Relaxed structures: I4/mcm Ta2Ni(101) on P2/c ZnWO4(110)

3 cells of Ta2Ni(101) on 2 of ZnWO4(110), with [11-1] along [001]; the film is strained by +4.9% and −5.0% in the plane and +0.6% along its normal. The learned potential PET-MAD placed the film on the substrate, for up to three pairs of terminations. DFT then relaxed up to 6 Å on each side of the interface, with the rest of the substrate held and the rest of the film rigid, and the same atoms of each slab alone.

The interface (21 Ni, 80 O, 42 Ta, 20 W and 20 Zn atoms), relaxed in r2SCAN+rVV10:
183
Lattice="4.9083 0 0 -0.0782 14.7087 0 0 0 44.8" pbc="T T F"
O 0.732 0.321 6.701
O 0.693 7.675 6.701
O 2.896 6.488 7.931
O 2.857 13.842 7.931
W 1.414 0.09 8.231
W 1.375 7.445 8.231
O 2.092 1.824 8.582
O 0.524 5.501 8.617
O 2.053 9.178 8.582
O 0.485 12.855 8.617
Zn 1.428 3.778 8.81
Zn 1.389 11.132 8.81
O 4.75 0.366 9.415
O 3.229 4.178 9.419
O 4.711 7.72 9.415
O 3.19 11.533 9.419
W 3.821 5.893 9.702
W 3.782 13.248 9.702
Zn 3.701 2.008 9.788
Zn 3.662 9.362 9.788
O 2.308 6.775 10.321
O 2.269 14.13 10.321
O 0.533 3.026 10.437
O 0.494 10.38 10.437
O 4.551 5.697 11.346
O 4.512 13.051 11.346
O 2.831 1.99 11.563
O 2.792 9.345 11.563
Zn 1.294 6.643 12.021
Zn 1.255 13.997 12.021
W 1.282 2.971 12.081
W 1.243 10.326 12.081
O 0.377 1.061 12.323
O 2.044 4.571 12.269
O 0.338 8.416 12.323
O 2.005 11.925 12.269
O 4.642 3.277 13.12
O 4.603 10.631 13.12
O 2.96 7.103 13.153
O 2.921 14.457 13.153
W 3.74 1.366 13.375
Zn 3.72 5.064 13.358
W 3.701 8.72 13.375
Zn 3.681 12.418 13.358
O 2.188 2.349 13.88
O 2.149 9.703 13.88
O 0.505 6.029 14.033
O 0.466 13.383 14.033
O 4.481 1.265 15.004
O 4.442 8.619 15.004
O 2.799 4.945 15.157
O 2.759 12.299 15.157
Zn 1.266 2.23 15.679
W 1.247 5.928 15.662
Zn 1.227 9.585 15.679
W 1.208 13.282 15.662
O 2.027 0.191 15.884
O 0.344 4.017 15.916
O 1.988 7.546 15.884
O 0.305 11.372 15.916
O 4.603 6.23 16.726
O 4.564 13.585 16.726
O 2.96 2.702 16.759
O 2.921 10.056 16.759
Zn 3.72 0.663 16.963
W 3.701 4.32 16.98
Zn 3.681 8.018 16.963
W 3.662 11.674 16.98
O 2.149 5.303 17.486
O 2.11 12.657 17.486
O 0.505 1.629 17.638
O 0.466 8.983 17.638
O 4.442 4.219 18.61
O 4.403 11.573 18.61
O 2.798 0.544 18.762
O 2.759 7.899 18.762
W 1.247 1.528 19.268
Zn 1.227 5.184 19.285
W 1.208 8.882 19.268
Zn 1.188 12.538 19.285
O 1.988 3.145 19.489
O 0.305 6.971 19.522
O 1.949 10.499 19.489
O 0.266 14.325 19.522
O 4.601 1.808 20.327
O 4.574 9.214 20.328
O 2.918 5.665 20.409
O 2.862 12.987 20.394
Zn 3.684 3.626 20.55
W 3.678 7.279 20.621
Zn 3.611 10.938 20.555
W 3.623 14.605 20.588
O 2.15 0.879 21.073
O 2.132 8.304 21.103
O 0.459 4.582 21.164
O 0.361 11.889 21.325
O 4.457 7.263 22.192
O 2.751 3.477 22.335
O 4.29 14.515 22.251
O 2.724 10.876 22.512
Zn 1.185 0.724 22.775
W 1.178 4.516 22.806
Zn 1.265 8.104 22.901
W 1.116 11.695 22.914
O 0.317 2.494 22.96
O 1.821 6.122 23.087
O 1.737 13.401 23.239
O 0.325 9.918 23.339
O 4.511 4.711 23.827
O 2.72 1.259 24.008
W 3.71 2.81 24.024
O 2.901 8.498 24.136
O 4.497 12.164 24.157
W 3.534 10.316 24.396
Zn 3.237 14.033 24.421
O 2.021 3.85 24.597
O 1.891 11.265 24.959
O 0.098 1.838 25.383
Zn 3.389 5.296 25.432
Ta 3.324 7.872 26.03
O 4.505 9.515 26.054
Ta 0.202 12.53 26.138
Ta 1.809 2.657 26.297
Ni 4.319 3.346 26.579
Ni 1.034 8.287 26.559
Ni 2.627 13.365 26.643
Ta 4.295 0.677 26.895
Ta 2.619 10.721 26.853
Ta 0.859 5.73 26.998
Ta 1.666 0.221 28.231
Ta 3.211 5.047 28.16
Ta 0.044 10.036 28.154
Ni 4.634 7.373 28.432
Ni 3.128 2.425 28.476
Ni 1.439 12.287 28.451
Ta 0.723 3.208 28.835
Ta 2.281 8.081 28.792
Ta 3.97 12.964 28.819
Ta 4.284 0.8 30.025
Ta 0.954 5.738 30
Ta 2.601 10.585 30.011
Ni 1.884 1.546 30.404
Ni 3.468 6.447 30.382
Ni 0.211 11.348 30.388
Ta 3.317 3.783 30.729
Ta 0.047 8.705 30.707
Ta 1.664 13.594 30.735
Ta 0.806 3.288 31.96
Ta 2.417 8.191 31.96
Ta 4.027 13.094 31.96
Ni 0.647 0.669 32.296
Ni 2.257 5.572 32.296
Ni 3.867 10.475 32.296
Ta 3.156 1.391 32.662
Ta 4.766 6.294 32.662
Ta 1.467 11.197 32.662
Ta 3.407 3.919 33.831
Ta 0.109 8.822 33.831
Ta 1.719 13.724 33.831
Ni 1.01 4.648 34.211
Ni 2.62 9.551 34.211
Ni 4.23 14.454 34.211
Ta 0.868 2.018 34.526
Ta 2.478 6.921 34.526
Ta 4.088 11.824 34.526
Ta 3.234 1.472 35.796
Ta 4.844 6.375 35.796
Ta 1.546 11.278 35.796
Ni 4.659 3.719 36.079
Ni 1.361 8.622 36.079
Ni 2.971 13.525 36.079
Ta 2.269 4.449 36.465
Ta 3.879 9.352 36.465
Ta 0.581 14.255 36.465
Ta 0.912 2.047 37.53
Ta 2.522 6.95 37.53
Ta 4.132 11.853 37.53
Ni 3.428 2.758 38.042
Ni 0.129 7.661 38.042
Ni 1.739 12.564 38.042
Ta 3.209 0.122 38.153
Ta 4.819 5.025 38.153
Ta 1.521 9.928 38.153

The strained slab of I4/mcm Ta2Ni(101) alone (21 Ni and 42 Ta atoms), relaxed in r2SCAN+rVV10:
63
Lattice="4.9083 0 0 -0.0782 14.7087 0 0 0 25.6" pbc="T T F"
Ta 1.78 2.661 6.907
Ta 3.391 7.562 6.907
Ta 0.092 12.467 6.907
Ni 4.252 3.433 7.051
Ni 0.954 8.336 7.051
Ni 2.564 13.239 7.051
Ta 4.079 0.805 7.496
Ta 0.781 5.708 7.496
Ta 2.39 10.611 7.496
Ta 1.503 0.275 8.624
Ta 3.113 5.178 8.624
Ta 4.723 10.081 8.623
Ni 2.966 2.561 9.012
Ni 4.576 7.463 9.012
Ni 1.278 12.366 9.012
Ta 0.543 3.276 9.325
Ta 2.154 8.178 9.324
Ta 3.764 13.082 9.325
Ta 4.131 0.9 10.531
Ta 0.833 5.803 10.531
Ta 2.443 10.706 10.531
Ni 1.723 1.626 10.894
Ni 3.334 6.529 10.894
Ni 0.035 11.432 10.894
Ta 3.172 3.904 11.236
Ta 4.782 8.807 11.236
Ta 1.484 13.71 11.236
Ta 0.64 3.366 12.467
Ta 2.25 8.269 12.467
Ta 3.86 13.172 12.467
Ni 0.48 0.747 12.803
Ni 2.09 5.649 12.803
Ni 3.7 10.552 12.803
Ta 2.989 1.468 13.169
Ta 4.599 6.371 13.169
Ta 1.3 11.274 13.169
Ta 3.24 3.996 14.337
Ta 4.851 8.899 14.337
Ta 1.552 13.802 14.337
Ni 0.843 4.725 14.718
Ni 2.453 9.628 14.718
Ni 4.063 14.531 14.718
Ta 0.701 2.096 15.033
Ta 2.311 6.999 15.033
Ta 3.921 11.902 15.033
Ta 3.067 1.55 16.303
Ta 4.677 6.452 16.303
Ta 1.379 11.355 16.303
Ni 4.492 3.797 16.586
Ni 1.194 8.7 16.586
Ni 2.804 13.602 16.586
Ta 2.102 4.526 16.971
Ta 3.712 9.429 16.971
Ta 0.414 14.332 16.971
Ta 0.745 2.125 18.037
Ta 2.355 7.027 18.037
Ta 3.965 11.93 18.037
Ni 3.261 2.836 18.549
Ni -0.037 7.739 18.549
Ni 1.572 12.642 18.549
Ta 3.042 0.2 18.66
Ta 4.652 5.103 18.66
Ta 1.354 10.006 18.66

The interface (21 Ni, 80 O, 42 Ta, 20 W and 20 Zn atoms), relaxed in r2SCAN+rVV10:
183
Lattice="4.9083 0 0 -0.0782 14.7087 0 0 0 46.08" pbc="T T F"
O 0.732 0.321 6.958
O 0.693 7.675 6.958
O 2.896 6.488 8.188
O 2.857 13.842 8.188
W 1.414 0.09 8.489
W 1.375 7.445 8.489
O 2.092 1.824 8.84
O 2.053 9.178 8.84
O 0.524 5.501 8.875
O 0.485 12.855 8.875
Zn 1.428 3.778 9.068
Zn 1.389 11.132 9.068
O 4.75 0.366 9.672
O 3.229 4.178 9.677
O 4.711 7.72 9.672
O 3.19 11.533 9.677
Zn 3.701 2.008 10.046
W 3.821 5.893 9.96
Zn 3.662 9.362 10.046
W 3.782 13.248 9.96
O 2.308 6.775 10.578
O 2.269 14.13 10.578
O 0.533 3.026 10.695
O 0.494 10.38 10.695
O 4.551 5.697 11.604
O 4.512 13.051 11.604
O 2.831 1.99 11.821
O 2.792 9.345 11.821
W 1.282 2.971 12.338
Zn 1.294 6.643 12.279
W 1.243 10.326 12.338
Zn 1.255 13.997 12.279
O 2.044 4.571 12.527
O 2.005 11.925 12.527
O 0.377 1.061 12.58
O 0.338 8.416 12.58
O 4.642 3.277 13.378
O 2.96 7.103 13.411
O 4.603 10.631 13.378
O 2.921 14.457 13.411
W 3.74 1.366 13.632
Zn 3.72 5.064 13.615
W 3.701 8.72 13.632
Zn 3.681 12.418 13.615
O 2.188 2.349 14.138
O 2.149 9.703 14.138
O 0.505 6.029 14.29
O 0.466 13.383 14.29
O 4.481 1.265 15.262
O 4.442 8.619 15.262
O 2.799 4.945 15.414
O 2.759 12.299 15.414
Zn 1.266 2.23 15.937
W 1.247 5.928 15.92
Zn 1.227 9.585 15.937
W 1.208 13.282 15.92
O 2.027 0.191 16.141
O 1.988 7.546 16.141
O 0.344 4.017 16.174
O 0.305 11.372 16.174
O 2.96 2.702 17.016
O 4.603 6.23 16.983
O 2.921 10.056 17.016
O 4.564 13.585 16.983
Zn 3.72 0.663 17.221
W 3.701 4.32 17.238
Zn 3.681 8.018 17.221
W 3.662 11.674 17.238
O 2.149 5.303 17.743
O 2.11 12.657 17.743
O 0.505 1.629 17.895
O 0.466 8.983 17.895
O 4.442 4.219 18.867
O 4.403 11.573 18.867
O 2.798 0.544 19.02
O 2.759 7.899 19.02
W 1.247 1.528 19.525
Zn 1.227 5.184 19.542
W 1.208 8.882 19.525
Zn 1.188 12.538 19.542
O 1.988 3.145 19.747
O 1.949 10.499 19.747
O 0.305 6.971 19.779
O 0.266 14.325 19.779
O 4.608 1.845 20.598
O 4.574 9.177 20.583
O 2.873 5.605 20.658
Zn 3.666 10.974 20.731
O 2.874 13.008 20.661
W 3.65 7.219 20.818
W 3.63 14.631 20.873
Zn 3.636 3.588 20.951
O 2.115 8.245 21.315
O 2.161 0.931 21.354
O 0.417 11.885 21.516
O 0.384 4.524 21.691
O 4.335 7.168 22.433
O 4.381 14.585 22.467
O 2.786 10.787 22.569
O 2.705 3.51 22.825
Zn 1.182 7.873 22.972
Zn 1.183 0.845 23.085
W 1.222 11.848 23.112
W 1.125 4.388 23.321
O 1.798 13.46 23.34
O 0.376 9.702 23.361
O 0.242 2.557 23.616
O 1.68 6.072 23.614
W 3.655 10.001 24.152
O 2.657 8.509 24.257
O 4.651 11.898 24.296
O 2.566 1.186 24.462
O 4.49 4.771 24.525
W 3.516 2.867 24.694
O 2.242 11.209 24.874
O 2.003 3.889 25.224
Zn 2.141 7.292 25.768
Zn 3.667 12.818 25.788
O 4.178 9.908 26.091
O 4.421 1.887 26.192
Ta 2.648 0.664 26.414
Ta 4.48 5.554 26.384
Ta 1.13 10.618 26.442
Ta 2.857 3.358 27.25
Ta 4.495 8.121 27.46
Ta 1.188 13.071 27.633
Ni 2.054 8.851 27.829
Ta 0.328 1.363 27.938
Ni 0.506 3.983 27.897
Ni 3.73 13.762 27.895
Ta 2.012 6.24 28.097
Ta 3.623 11.111 28.098
Ta 2.71 0.794 29.367
Ta 4.347 5.685 29.376
Ta 1.066 10.576 29.384
Ni 4.177 2.997 29.663
Ni 0.881 7.91 29.718
Ni 2.525 12.84 29.738
Ta 1.825 3.743 30.025
Ta 3.392 8.645 30.03
Ta 0.104 13.581 30.154
Ta 0.456 1.403 31.242
Ta 2.067 6.262 31.241
Ta 3.693 11.175 31.245
Ni 2.965 2.096 31.621
Ni 4.568 6.993 31.63
Ni 1.295 11.882 31.637
Ta 4.428 4.382 31.958
Ta 1.13 9.285 31.958
Ta 2.74 14.188 31.958
Ta 1.885 3.796 33.193
Ta 3.495 8.699 33.193
Ta 0.197 13.602 33.193
Ni 1.726 1.177 33.53
Ni 3.336 6.08 33.53
Ni 0.037 10.983 33.53
Ta 4.234 1.898 33.895
Ta 0.936 6.801 33.895
Ta 2.546 11.704 33.895
Ta 4.498 4.421 35.059
Ta 1.199 9.324 35.059
Ta 2.809 14.226 35.059
Ni 0.472 0.247 35.437
Ni 2.082 5.15 35.437
Ni 3.692 10.053 35.437
Ta 1.931 2.525 35.759
Ta 3.542 7.428 35.759
Ta 0.243 12.331 35.759
Ta 4.283 1.893 37.109
Ta 0.985 6.796 37.109
Ta 2.595 11.699 37.109
Ni 0.851 4.248 37.352
Ni 2.461 9.151 37.352
Ni 4.072 14.053 37.352
Ta 1.757 0.056 37.606
Ta 3.367 4.959 37.606
Ta 0.069 9.862 37.606
Ta 1.968 2.58 38.658
Ta 3.578 7.483 38.658
Ta 0.28 12.385 38.658
Ni 4.36 3.277 39.148
Ni 1.061 8.18 39.148
Ni 2.671 13.083 39.148

The strained slab of I4/mcm Ta2Ni(101) alone (21 Ni and 42 Ta atoms), relaxed in r2SCAN+rVV10:
63
Lattice="4.9083 0 0 -0.0782 14.7087 0 0 0 25.6" pbc="T T F"
Ta 2.669 0.746 6.524
Ta 4.279 5.649 6.524
Ta 0.981 10.552 6.524
Ta 2.789 3.284 7.486
Ta 4.399 8.187 7.486
Ta 1.101 13.09 7.486
Ni 0.429 3.925 7.734
Ni 2.039 8.828 7.734
Ni 3.649 13.731 7.734
Ta 0.307 1.357 7.936
Ta 1.917 6.26 7.936
Ta 3.527 11.163 7.936
Ta 2.655 0.783 9.297
Ta 4.265 5.686 9.297
Ta 0.967 10.588 9.297
Ni 4.124 3.039 9.632
Ni 0.826 7.942 9.632
Ni 2.436 12.845 9.632
Ta 1.702 3.773 10.032
Ta 3.312 8.676 10.032
Ta 0.014 13.579 10.032
Ta 0.382 1.4 11.178
Ta 1.992 6.303 11.178
Ta 3.602 11.206 11.178
Ni 2.9 2.107 11.554
Ni 4.51 7.01 11.554
Ni 1.212 11.913 11.554
Ta 4.352 4.401 11.892
Ta 1.054 9.304 11.892
Ta 2.664 14.207 11.892
Ta 1.809 3.815 13.127
Ta 3.419 8.718 13.127
Ta 0.12 13.621 13.127
Ni 1.649 1.196 13.463
Ni 3.259 6.099 13.463
Ni -0.039 11.002 13.463
Ta 4.158 1.917 13.829
Ta 0.86 6.82 13.829
Ta 2.47 11.723 13.829
Ta 4.421 4.44 14.992
Ta 1.123 9.343 14.992
Ta 2.733 14.246 14.992
Ni 0.395 0.266 15.371
Ni 2.005 5.169 15.371
Ni 3.615 10.072 15.371
Ta 1.855 2.544 15.692
Ta 3.465 7.447 15.692
Ta 0.167 12.35 15.692
Ta 4.206 1.912 17.043
Ta 0.908 6.815 17.043
Ta 2.518 11.718 17.043
Ni 0.775 4.267 17.285
Ni 2.385 9.17 17.285
Ni 3.995 14.073 17.285
Ta 1.68 0.075 17.539
Ta 3.291 4.978 17.539
Ta -0.008 9.881 17.539
Ta 1.891 2.599 18.591
Ta 3.501 7.502 18.591
Ta 0.203 12.405 18.591
Ni 4.283 3.296 19.081
Ni 0.985 8.199 19.081
Ni 2.595 13.102 19.081

The interface (21 Ni, 80 O, 42 Ta, 20 W and 20 Zn atoms), relaxed in r2SCAN+rVV10:
183
Lattice="4.9083 0 0 -0.0782 14.7087 0 0 0 44.8" pbc="T T F"
O 3.623 1.726 6.738
O 3.584 9.08 6.738
O 4.231 4.654 6.97
O 4.191 12.009 6.97
W 3.602 3.131 7.742
W 3.563 10.486 7.742
Zn 4.062 6.286 7.838
Zn 4.023 13.64 7.838
O 1.924 3.531 8.137
O 1.885 10.886 8.137
O 0.621 0.104 8.25
O 0.582 7.458 8.25
O 4.44 2.743 9.311
O 4.401 10.097 9.311
O 2.832 6.388 9.351
O 2.793 13.742 9.351
W 1.319 0.027 9.877
W 1.28 7.381 9.877
Zn 1.225 3.642 9.956
Zn 1.186 10.996 9.956
O 2.056 1.621 10.139
O 0.33 5.458 10.107
O 2.017 8.975 10.139
O 0.291 12.812 10.107
O 4.673 0.314 10.947
O 4.634 7.668 10.947
O 2.959 4.178 11.006
O 2.92 11.532 11.006
Zn 3.753 2.11 11.177
W 3.726 5.77 11.235
Zn 3.714 9.464 11.177
W 3.686 13.124 11.235
O 2.172 6.737 11.708
O 2.133 14.091 11.708
O 0.536 3.071 11.886
O 0.497 10.425 11.886
O 4.481 5.665 12.848
O 4.442 13.02 12.848
O 2.838 1.991 13.001
O 2.799 9.345 13.001
W 1.286 2.974 13.506
Zn 1.266 6.631 13.523
W 1.247 10.329 13.506
Zn 1.227 13.985 13.523
O 2.027 4.592 13.728
O 1.988 11.946 13.728
O 0.383 1.063 13.76
O 0.344 8.418 13.76
O 4.642 3.277 14.57
O 2.96 7.103 14.602
O 4.603 10.631 14.57
O 2.921 14.457 14.602
W 3.74 1.366 14.824
Zn 3.72 5.064 14.807
W 3.701 8.72 14.824
Zn 3.681 12.418 14.807
O 2.188 2.349 15.33
O 2.149 9.703 15.33
O 0.505 6.029 15.482
O 0.466 13.383 15.482
O 4.481 1.265 16.454
O 4.442 8.619 16.454
O 2.799 4.945 16.606
O 2.759 12.299 16.606
Zn 1.266 2.23 17.128
W 1.247 5.928 17.111
Zn 1.227 9.585 17.128
W 1.208 13.282 17.111
O 2.027 0.191 17.333
O 1.988 7.546 17.333
O 0.344 4.017 17.366
O 0.305 11.372 17.366
O 2.96 2.702 18.208
O 4.603 6.23 18.175
O 2.921 10.056 18.208
O 4.564 13.585 18.175
Zn 3.72 0.663 18.412
W 3.701 4.32 18.429
Zn 3.681 8.018 18.412
W 3.662 11.674 18.429
O 2.149 5.303 18.935
O 2.11 12.657 18.935
O 0.505 1.629 19.087
O 0.466 8.983 19.087
O 4.386 11.548 20.047
O 4.474 4.237 20.053
O 2.849 0.537 20.175
O 2.714 7.886 20.235
W 1.315 1.498 20.67
W 1.177 8.833 20.725
Zn 1.169 12.424 20.726
Zn 1.235 5.213 20.791
O 0.374 14.29 20.916
O 2.006 3.147 21.003
O 1.928 10.462 20.992
O 0.302 6.96 21.095
O 2.844 13.045 21.739
O 4.695 1.743 21.752
Zn 3.72 3.584 21.892
O 2.86 5.667 21.855
O 4.545 9.153 21.851
W 3.759 14.553 22.015
Zn 3.53 10.924 22.078
W 3.636 7.261 22.184
O 2.389 0.962 22.511
O 2.116 8.338 22.595
O 0.247 11.787 22.664
O 0.111 4.4 22.99
O 4.586 14.145 23.562
O 4.236 7.201 23.825
O 2.522 11.456 23.99
W 0.944 12.585 24.149
O 0.381 2.15 24.308
Zn 1.229 8.625 24.29
Zn 2.198 1.246 24.364
O 1.719 5.861 24.383
W 0.903 4.09 24.619
O 2.072 13.975 24.695
O 2.742 3.517 24.864
O 3.522 9.172 25.836
Ta 2.888 11.013 25.865
Ta 4.709 1.656 26.069
Ta 1.158 6.45 26.081
Ni 0.319 11.978 26.236
Ni 3.665 7.229 26.253
Ni 2.315 2.322 26.438
Ta 3.625 4.608 26.502
Ta 1.983 14.346 26.691
Ta 0.402 9.436 26.767
Ta 1.037 4.033 27.875
Ta 4.359 13.805 27.895
Ta 2.723 8.855 28.003
Ni 2.567 6.256 28.218
Ni 4.12 11.175 28.241
Ni 0.964 1.411 28.269
Ta 1.739 11.871 28.489
Ta 0.16 7.012 28.618
Ta 3.484 2.135 28.656
Ta 2.065 14.411 29.749
Ta 3.704 4.649 29.804
Ta 0.408 9.534 29.786
Ni 1.313 5.344 30.145
Ni 4.646 0.439 30.156
Ni 2.909 10.265 30.156
Ta 1.165 2.722 30.481
Ta 2.768 7.6 30.523
Ta 4.382 12.515 30.474
Ta 3.537 2.201 31.726
Ta 0.238 7.104 31.726
Ta 1.848 12.007 31.726
Ni 0.079 4.484 32.063
Ni 1.689 9.387 32.063
Ni 3.299 14.29 32.063
Ta 0.978 0.303 32.428
Ta 2.588 5.206 32.428
Ta 4.198 10.109 32.428
Ta 1.229 2.831 33.597
Ta 2.839 7.734 33.597
Ta 4.449 12.637 33.597
Ni 3.74 3.56 33.977
Ni 0.442 8.463 33.977
Ni 2.052 13.366 33.977
Ta 3.598 0.931 34.293
Ta 0.3 5.834 34.293
Ta 1.91 10.736 34.293
Ta 1.056 0.384 35.563
Ta 2.666 5.287 35.563
Ta 4.276 10.19 35.563
Ni 2.481 2.631 35.846
Ni 4.091 7.534 35.846
Ni 0.793 12.437 35.846
Ta 0.091 3.361 36.231
Ta 1.701 8.264 36.231
Ta 3.311 13.167 36.231
Ta 3.642 0.959 37.296
Ta 0.344 5.862 37.296
Ta 1.954 10.765 37.296
Ni 1.25 1.671 37.809
Ni 2.86 6.574 37.809
Ni 4.47 11.476 37.809
Ta 2.641 3.938 37.92
Ta 4.251 8.841 37.92
Ta 0.953 13.743 37.92
